Relaxed surfaces of CuInS2 (I-42d)

Miller indices refer to the conventional cell with roughly a = 5.5 Å, c = 11.1 Å. A slab's termination, or an adsorbate's site, needn't be the most stable one. Unless it was free, the lattice is the bulk crystal's, which may come from another functional.

A (110) slab (6 Cu, 6 In and 12 S atoms), relaxed in r2SCAN+rVV10:
24
Lattice="6.7416 0 0 -2.3072 6.3345 0 0 0 24.1887" pbc="T T F"
S 2.045 5.384 6.978
S 0.045 2.438 7.115
In 6.342 0.108 7.693
Cu 1.985 3.344 7.792
Cu 1.28 6.216 8.945
S 3.381 2.214 9.105
In -1.082 3.219 9.165
S -0.996 5.677 9.283
S 2.313 5.59 10.951
Cu 0.056 0.002 11.097
S -0.049 2.294 11.242
In 2.292 3.11 11.158
S -1.203 5.461 12.947
In 1.138 6.278 13.031
Cu -1.098 3.17 13.091
S 3.467 2.423 13.238
S 0.158 2.509 14.906
In 0.072 0.052 15.023
S 2.227 5.381 15.084
Cu 2.434 3.049 15.244
Cu 3.138 0.177 16.397
In 5.189 3.275 16.495
S -1.109 5.605 17.074
S 3.198 2.216 17.211

A (101) slab (6 Cu, 6 In and 12 S atoms), relaxed in r2SCAN+rVV10 with the first 10 atoms held:
24
Lattice="5.4676 0 0 -2.7338 6.1624 0 0 0 28.544" pbc="T T F"
S 1.367 5.523 11.574
Cu 2.734 3.737 12.07
S 1.496 1.893 12.683
Cu 2.734 0.049 13.295
S -1.367 4.425 13.792
In 0 2.524 14.52
S 3.971 0.68 15.133
In 2.734 4.999 15.745
S 1.367 3.098 16.474
Cu 2.734 1.311 16.97
S 1.254 4.296 7.386
Cu 2.732 5.694 7.99
Cu 2.432 2.965 8.685
S 1.484 0.822 8.844
In 0.13 4.956 9.465
S 3.994 3.174 10.231
In 0.003 1.26 10.814
S -1.23 5.632 17.605
Cu 0.075 3.841 18.242
S 4.19 1.997 18.622
In 5.455 0 19.533
In 2.365 2.386 20.175
S 1.113 4.44 20.183
S 1.358 0.647 21.433

A (102) slab (12 Cu, 12 In and 24 S atoms), relaxed in r2SCAN+rVV10:
48
Lattice="5.4676 0 0 0 15.543 0 0 0 24.238" pbc="T T F"
S 1.467 7.718 6.988
S 1.242 11.41 6.97
S 1.272 15.442 7.004
S 1.406 3.928 7.119
Cu 2.356 5.843 7.733
Cu 2.36 9.633 7.688
In 2.371 13.339 7.697
In 2.422 1.849 7.847
In 0.116 7.846 8.972
Cu 0.252 11.639 9.001
Cu 0.191 15.5 9.044
S 4.142 9.885 9.053
In 0.04 4.046 9.195
S 4.332 13.58 9.171
S 3.972 5.927 9.269
S 4.31 1.82 9.366
S 1.513 0.073 10.955
In 2.793 9.665 11.11
S 1.281 11.678 11.09
Cu 2.842 1.963 11.159
S 1.571 3.875 11.153
Cu 2.713 5.876 11.195
S 1.325 7.691 11.2
In 2.896 13.546 11.219
In 0.162 0.112 13.019
S 4.059 5.968 13.038
Cu 5.447 7.782 13.043
S 4.015 1.981 13.148
In 0.059 3.994 13.128
S 4.305 9.783 13.085
Cu 0.108 11.695 13.079
S 4.246 13.586 13.283
S 1.576 11.839 14.872
S 1.238 7.732 14.969
In 2.773 9.613 15.043
S 1.598 0.079 15.067
Cu 2.986 2.02 15.237
S 1.408 3.774 15.185
Cu 2.924 13.702 15.194
In 2.85 5.812 15.266
In 5.156 11.81 16.391
In 5.105 0.319 16.541
Cu 5.09 7.815 16.505
Cu 5.094 4.025 16.55
S 4.14 9.731 17.119
S 4.201 5.941 17.25
S 4.006 13.759 17.234
S 3.976 2.249 17.268

A (001) slab (12 Cu, 12 In and 24 S atoms), relaxed in r2SCAN+rVV10 with the first 20 atoms held:
48
Lattice="7.7324 0 0 0 7.7324 0 0 0 30.9084" pbc="T T F"
In 0 0 12.693
Cu 3.866 0 12.693
Cu 0 3.866 12.693
In 3.866 3.866 12.693
S 5.708 0.092 14.073
S 5.891 3.775 14.073
S 1.841 3.958 14.073
S 2.025 7.641 14.073
In 1.933 1.933 15.454
Cu 5.799 1.933 15.454
Cu 1.933 5.799 15.454
In 5.799 5.799 15.454
S 7.641 1.841 16.835
S 3.958 2.025 16.835
S 3.775 5.708 16.835
S 0.092 5.891 16.835
Cu 0 0 18.216
In 3.866 0 18.216
In 0 3.866 18.216
Cu 3.866 3.866 18.216
In 3.835 1.21 6.666
Cu 7.618 0.049 8.285
S 1.99 0.117 8.442
S 5.525 7.633 8.476
S 2.816 3.751 8.567
S 4.961 3.946 8.566
In 5.705 1.912 9.923
Cu 2.027 1.962 9.865
Cu 5.725 5.728 9.875
In 2.066 5.824 9.861
S 0.108 2.079 11.218
S 7.652 5.663 11.186
S 3.724 1.796 11.399
S 4.009 5.937 11.389
S 5.934 7.417 19.506
S 1.833 0.241 19.635
S 5.679 3.758 19.622
S 2.04 3.89 19.635
Cu 5.939 5.634 20.946
In 5.847 1.574 21.034
Cu 1.777 2.122 21.113
In 1.895 5.934 21.102
S 3.767 1.949 22.388
S 3.972 6.24 22.432
S 0.037 1.768 22.536
S 7.614 5.999 22.514
Cu 7.54 3.875 22.583
In 4.884 4.05 22.763

A (001) slab (6 Cu, 6 In and 12 S atoms), relaxed in r2SCAN+rVV10:
24
Lattice="5.4676 0 0 0 5.4676 0 0 0 30.9084" pbc="T T F"
S 1.503 1.731 6.851
In 2.38 0.344 8.499
Cu 0.327 2.255 8.616
S 1.387 3.956 9.825
S 4.143 1.492 9.89
Cu 2.742 2.74 11.23
In 0 5.401 11.29
S 1.533 1.361 12.642
S 3.925 4.067 12.68
In 0.006 2.703 14.062
Cu 2.721 5.46 14.052
S 4.101 1.177 15.454
S 1.367 4.245 15.454
In 2.728 2.703 16.846
Cu 0.012 5.46 16.856
S 4.276 4.067 18.229
S 1.2 1.361 18.266
In 2.734 5.401 19.618
Cu 5.46 2.74 19.679
S 4.058 1.492 21.018
S 1.347 3.956 21.084
Cu 2.406 2.255 22.293
In 0.354 0.344 22.409
S 1.231 1.731 24.057

A (110) slab (10 Cu, 10 In and 20 S atoms), relaxed in r2SCAN+rVV10 with the first 16 atoms held:
40
Lattice="6.7416 0 0 -2.3072 6.3345 0 0 0 31.921" pbc="T T F"
S -1.229 5.468 12.969
In 3.371 0 13.061
Cu -1.154 3.167 13.061
S 3.401 2.45 13.152
S 0.03 2.45 14.902
In 0 0 14.994
Cu 2.217 3.167 14.994
S 2.142 5.468 15.086
S 3.296 2.3 16.835
Cu 3.371 0 16.927
In -1.154 3.167 16.927
S -1.124 5.618 17.019
S 2.247 5.618 18.769
Cu 0 0 18.86
In 2.217 3.167 18.86
S -0.075 2.3 18.952
S 1.979 5.409 6.984
S -0.018 2.442 7.1
In 6.288 0.113 7.695
Cu 1.918 3.36 7.767
Cu 1.227 6.229 8.961
S 3.317 2.227 9.068
In -1.148 3.225 9.15
S -1.052 5.679 9.288
S 2.251 5.623 10.979
In 2.209 3.144 11.096
Cu -2.297 6.334 11.113
S -0.112 2.295 11.224
S -1.266 5.462 20.697
Cu -1.144 3.167 20.808
In 1.055 6.311 20.826
S 3.405 2.456 20.942
S 0.102 2.512 22.633
In 0.006 0.057 22.771
S 2.163 5.394 22.853
Cu 2.381 3.062 22.96
Cu 3.072 0.193 24.154
In 5.135 3.28 24.226
S -1.171 5.609 24.821
S 3.133 2.242 24.938
